Relaxed structures from a DFT study of the aqueous equilibrium [Ni(C2H4NO2)(H2O)4]⁺ ⇌ [Ni(C2H4NO2)(OH)(H2O)3] + H⁺; ligand, in any protonation state: glycinate

They can include metastable forms and fragments. Learned potentials proposed many of the starting structures.

A dissolved species (2 C, 12 H, 1 N, 1 Ni and 6 O atoms, charge +1, triplet), relaxed in B3LYP-D4 in a continuum of water:
22
pbc="F F F"
Ni -0.097 -0.599 -0.035
N 0.767 1.21 -0.552
C 0.121 2.266 0.246
C -0.49 1.719 1.54
O -0.677 0.454 1.605
O -0.806 2.521 2.438
H 1.765 1.16 -0.335
H 0.7 1.42 -1.55
H 0.809 3.089 0.487
H -0.712 2.693 -0.335
O 1.621 -1.299 0.994
O -1.03 -2.395 0.58
O 0.521 -1.625 -1.773
O -1.916 -0.158 -1.037
H 1.892 -0.702 1.71
H 2.407 -1.396 0.432
H -0.728 -2.71 1.448
H -1.994 -2.315 0.659
H 1.384 -1.35 -2.123
H 0.592 -2.586 -1.648
H -1.813 -0.078 -1.999
H -2.315 0.68 -0.753

A dissolved species (2 C, 14 H, 1 N, 1 Ni and 7 O atoms, charge +1, triplet), relaxed in B3LYP-D4 in a continuum of water:
25
pbc="F F F"
Ni 0.267 0.825 0.006
N -1.357 -0.493 -0.041
C -1.299 -1.901 0.4
C -0.403 -2.816 -0.448
O 0.63 -2.314 -1.008
O -0.712 -4.025 -0.493
H -2.061 -0.021 0.533
H -1.732 -0.457 -0.994
H -2.307 -2.341 0.428
H -0.899 -1.929 1.426
O 1.823 2.253 0.041
O -0.936 2.37 -0.778
O 1.674 -0.551 0.731
O -0.247 1.463 1.945
O 0.732 0.196 -1.941
H -0.437 0.747 2.573
H 1.633 0.422 -2.221
H 1.472 -1.347 0.176
H -1.342 2.155 -1.634
H 1.778 2.903 -0.679
H -1.675 2.627 -0.202
H 1.513 -0.821 1.649
H 0.457 1.987 2.362
H 0.723 -0.789 -1.809
H 2.707 1.857 -0.024

A dissolved species (2 C, 10 H, 1 N, 1 Ni and 5 O atoms, charge +1, triplet), relaxed in B3LYP-D4 in a continuum of water:
19
pbc="F F F"
Ni 0.104 0.055 -0.648
N 1.119 0.189 1.124
C 0.249 0.893 2.084
C -0.767 1.79 1.372
O -0.959 1.562 0.121
O -1.373 2.656 2.022
H 1.407 -0.72 1.492
H 1.98 0.72 0.966
H 0.823 1.49 2.807
H -0.331 0.15 2.652
O 1.536 -1.095 -1.6
O -0.701 0.421 -2.511
O -1.14 -1.481 -0.062
H -2.026 -1.433 -0.46
H 1.993 -1.755 -1.053
H -1.584 0.826 -2.497
H -0.802 -2.362 -0.296
H 1.239 -1.574 -2.393
H -0.766 -0.332 -3.121

A dissolved species (2 C, 12 H, 1 N, 1 Ni and 6 O atoms, charge +1, triplet), relaxed in B3LYP-D4 in a continuum of water:
22
pbc="F F F"
Ni 0.488 0.077 0.102
N -0.891 -0.772 -1.186
C -2.236 -0.369 -0.741
C -2.266 -0.002 0.746
O -1.141 0.241 1.307
O -3.368 0.076 1.321
H -0.742 -0.513 -2.163
H -0.788 -1.788 -1.137
H -2.54 0.535 -1.291
H -2.992 -1.144 -0.939
O 2.128 -0.084 -1.216
O 1.809 0.953 1.503
O 0.968 -1.819 0.927
O 0.134 2.005 -0.713
H 2.168 -0.922 -1.705
H 2.986 -0.01 -0.767
H 1.804 0.506 2.365
H 1.597 1.881 1.698
H 1.873 -1.889 1.272
H 0.393 -2.037 1.679
H -0.325 2.597 -0.096
H 0.943 2.477 -0.966

A dissolved species (2 C, 10 H, 1 N, 1 Ni and 5 O atoms, charge +1, triplet), relaxed in B3LYP-D4 in a continuum of water:
19
pbc="F F F"
Ni -0.077 0.054 0.646
N -0.104 0.994 -1.173
C -0.71 0.068 -2.148
C -1.63 -0.946 -1.464
O -1.492 -1.082 -0.192
O -2.427 -1.603 -2.151
H -0.671 1.842 -1.087
H 0.82 1.3 -1.486
H -1.267 0.597 -2.935
H 0.09 -0.51 -2.636
O -0.43 -0.811 2.489
O 0.898 1.591 1.632
O 1.557 -1.143 0.265
H -0.463 -0.213 3.254
H -1.244 -1.341 2.533
H 1.31 1.355 2.481
H 1.592 2.043 1.125
H 1.972 -1.493 1.071
H 2.274 -0.703 -0.222

A dissolved species (2 C, 10 H, 1 N, 1 Ni and 5 O atoms, charge +1, triplet), relaxed in B3LYP-D4 in a continuum of water:
19
pbc="F F F"
Ni -0.576 -0.337 0.03
N 0.686 1.147 0.67
C 1.998 0.551 0.99
C 2.165 -0.841 0.374
O 1.102 -1.411 -0.071
O 3.29 -1.364 0.364
H 0.775 1.821 -0.095
H 0.321 1.67 1.469
H 2.831 1.192 0.667
H 2.082 0.423 2.08
O -1.706 -2.06 -0.118
O -2.312 0.637 0.584
O -0.659 0.185 -1.962
H -1.254 -2.799 -0.556
H -2.572 -1.986 -0.553
H -3.125 0.355 0.133
H -2.298 1.607 0.518
H -0.951 1.098 -2.122
H 0.204 0.111 -2.404

A dissolved species with 12 outer waters (2 C, 36 H, 1 N, 1 Ni and 18 O atoms, charge +1, triplet), relaxed in B3LYP-D4 in a continuum of water:
58
pbc="F F F"
Ni 0.282 0.002 -1.087
N -1.314 -0.943 -2.043
C -2.532 -0.172 -1.746
C -2.405 0.622 -0.449
O -1.248 0.685 0.087
O -3.413 1.192 0.022
H -1.186 -1.034 -3.052
H -1.401 -1.89 -1.668
H -2.707 0.559 -2.549
H -3.427 -0.808 -1.682
O 1.797 -0.683 -2.399
O 1.67 1.15 0.072
O 0.571 -1.651 0.216
O -0.021 1.712 -2.293
H 1.949 -1.648 -2.227
H 2.647 -0.258 -2.129
H 1.702 0.787 0.992
H 1.28 2.056 0.129
H 0.947 -1.329 1.066
H -0.325 -2.039 0.442
H 0.159 2.518 -1.762
H 0.544 1.727 -3.099
O 1.458 -0.209 2.399
H 2.052 -0.303 3.158
H 0.592 0.136 2.74
O -1.6 3.274 3.704
H -0.872 3.812 4.056
H -2.323 3.378 4.343
O -3.28 -0.896 2.355
H -3.729 -0.31 1.723
H -2.521 -0.349 2.665
O -1.954 -5.171 1.766
H -2.552 -5.755 1.273
H -1.094 -5.62 1.734
O 3.956 0.5 -1.219
H 4.51 1.213 -1.57
H 3.26 0.927 -0.663
O -1.861 -2.614 0.659
H -2.382 -2.034 1.262
H -1.897 -3.513 1.055
O 1.398 1.047 -4.547
H 2.248 1.451 -4.779
H 1.629 0.279 -3.981
O -2.172 3.603 0.958
H -2.653 2.78 0.717
H -2.016 3.529 1.924
O -1.041 0.699 2.773
H -1.21 1.585 3.163
H -1.115 0.824 1.793
O 4.714 -2.099 -0.592
H 4.912 -2.173 0.354
H 4.522 -1.145 -0.74
O 0.301 3.501 -0.214
H -0.593 3.56 0.219
H 0.673 4.395 -0.19
O 2.262 -3.166 -1.376
H 1.654 -2.802 -0.695
H 3.157 -2.892 -1.063

A dissolved species (2 C, 11 H, 1 N, 1 Ni and 6 O atoms, triplet), relaxed in B3LYP-D4 in a continuum of water:
21
pbc="F F F"
Ni -0.171 -0.067 -0.561
N 0.084 -1.028 1.271
C 0.507 -0.027 2.263
C 0.064 1.389 1.878
O -0.274 1.582 0.661
O 0.089 2.279 2.752
H -0.815 -1.437 1.535
H 0.752 -1.799 1.228
H 0.144 -0.257 3.276
H 1.607 -0.007 2.305
O 2.018 -0.048 -0.867
O -0.43 1.223 -2.258
O 0.125 -1.598 -1.831
O -2.299 -0.296 -0.445
H 1.752 -0.808 -1.445
H 2.305 0.652 -1.475
H -0.129 0.796 -3.076
H 0.087 2.042 -2.197
H -0.007 -2.448 -1.388
H -2.654 -0.701 -1.253
H -2.757 0.558 -0.373

A dissolved species (2 C, 13 H, 1 N, 1 Ni and 7 O atoms, triplet), relaxed in B3LYP-D4 in a continuum of water:
24
pbc="F F F"
Ni -0.39 0.778 0.374
N -0.494 -0.685 -1.131
C 0.012 -2.064 -1.009
C 1.536 -2.194 -0.865
O 2.184 -1.242 -0.315
O 2.049 -3.265 -1.253
H -0.099 -0.255 -1.972
H -1.5 -0.738 -1.312
H -0.429 -2.519 -0.107
H -0.299 -2.677 -1.868
O 0.618 -0.478 1.756
O -1.404 2.188 -0.634
O -0.418 2.471 1.781
O 1.54 1.354 -0.324
O -2.211 0.131 1.28
H 1.351 -0.843 1.203
H 1.046 0.03 2.463
H -0.895 2.49 -1.399
H -0.837 2.898 0.992
H 0.451 2.891 1.873
H 1.92 0.449 -0.478
H 1.493 1.777 -1.195
H -2.246 -0.828 1.423
H -2.978 0.331 0.72

A dissolved species (2 C, 9 H, 1 N, 1 Ni and 5 O atoms, triplet), relaxed in B3LYP-D4 in a continuum of water:
18
pbc="F F F"
Ni -0.578 -0.547 -0.102
N -0.03 1.347 -0.78
C 1.427 1.381 -0.992
C 2.147 0.275 -0.214
O 1.427 -0.687 0.228
O 3.384 0.343 -0.085
H -0.302 2.008 -0.049
H -0.528 1.631 -1.625
H 1.641 1.201 -2.057
H 1.867 2.354 -0.729
O -2.303 -0.726 -0.955
O -0.908 0.11 1.863
O -0.705 -2.615 0.391
H -0.295 -0.292 2.5
H -2.611 0.118 -1.312
H -0.22 -2.872 1.192
H -1.796 -0.107 2.192
H -1.615 -2.923 0.531

A dissolved species (2 C, 11 H, 1 N, 1 Ni and 6 O atoms, triplet), relaxed in B3LYP-D4 in a continuum of water:
21
pbc="F F F"
Ni -0.379 -0.026 0.51
N 0.29 0.936 -1.215
C 1.473 0.216 -1.713
C 1.478 -1.252 -1.273
O 0.716 -1.568 -0.296
O 2.24 -2.047 -1.858
H -0.467 0.895 -1.9
H 0.501 1.925 -1.074
H 2.377 0.673 -1.28
H 1.571 0.268 -2.807
O -2.129 -0.736 -0.506
O 1.24 0.846 1.751
O -1.287 1.497 1.459
O -0.834 -1.262 2.204
H -2.939 -0.56 -0.001
H -2.113 -1.7 -0.627
H 0.502 1.487 1.912
H 1.906 1.333 1.241
H -1.494 2.209 0.839
H -1.023 -2.184 1.968
H -1.628 -0.951 2.666

A dissolved species with 12 outer waters (2 C, 35 H, 1 N, 1 Ni and 18 O atoms, triplet), relaxed in B3LYP-D4 in a continuum of water:
57
pbc="F F F"
Ni -0.454 0.66 -0.561
N 0.302 1.199 -2.434
C 1.713 0.795 -2.517
C 2.039 -0.358 -1.568
O 1.268 -0.516 -0.564
O 3.053 -1.053 -1.799
H -0.244 0.746 -3.169
H 0.208 2.204 -2.583
H 2.35 1.637 -2.202
H 2.014 0.518 -3.537
O -1.433 -1.089 -1.376
O 0.55 2.322 0.278
O -2.199 1.731 -0.691
O -0.923 -0.064 1.413
H -2.313 -0.818 -1.725
H -1.581 -1.768 -0.68
H 0.079 2.715 1.058
H 1.447 2.08 0.614
H -1.994 2.632 -0.979
H -1.194 -1.011 1.366
H -1.709 0.444 1.732
O -3.438 0.369 -2.468
H -4.4 0.398 -2.362
H -3.034 1.007 -1.773
O 0.651 2.33 4.563
H 0.102 2.078 5.321
H 0.898 1.477 4.127
O -1.355 -2.709 0.829
H -0.402 -2.983 0.848
H -1.867 -3.421 1.24
O 2.057 -2.433 3.408
H 1.808 -2.658 2.474
H 1.457 -2.952 3.963
O -2.895 1.736 1.772
H -3.846 1.633 1.92
H -2.741 1.79 0.759
O -1.904 0.297 -4.737
H -2.439 0.26 -5.544
H -2.552 0.346 -3.993
O 2.942 1.516 1.362
H 2.436 0.991 2.034
H 3.384 2.215 1.866
O 1.337 -2.832 0.822
H 1.345 -1.945 0.373
H 1.975 -3.351 0.28
O -0.776 3.385 2.421
H -1.61 2.87 2.345
H -0.322 3.032 3.222
O 3.248 -3.661 -0.999
H 4.128 -3.803 -0.619
H 3.234 -2.707 -1.267
O -0.314 -1.868 -3.839
H -0.836 -1.186 -4.314
H -0.589 -1.721 -2.909
O 1.287 0.173 3.045
H 0.49 0.069 2.471
H 1.563 -0.747 3.28
